Relaxed crystal structures

Mn12Ge4N3 (P4/m), relaxed in r2SCAN:
{"group": "P4/m", "cell": {"a": 5.588, "c": 8.048}, "sites": [["Mn", "2g", 0, 0, 0.2495], ["Mn", "2h", 0.5, 0.5, 0.2533], ["Mn", "4j", 0.1883, 0.3115, 0], ["Mn", "4k", 0.2543, 0.2521, 0.5], ["Ge", "4i", 0, 0.5, 0.2722], ["N", "1a", 0, 0, 0], ["N", "1b", 0, 0, 0.5], ["N", "1c", 0.5, 0.5, 0]]}
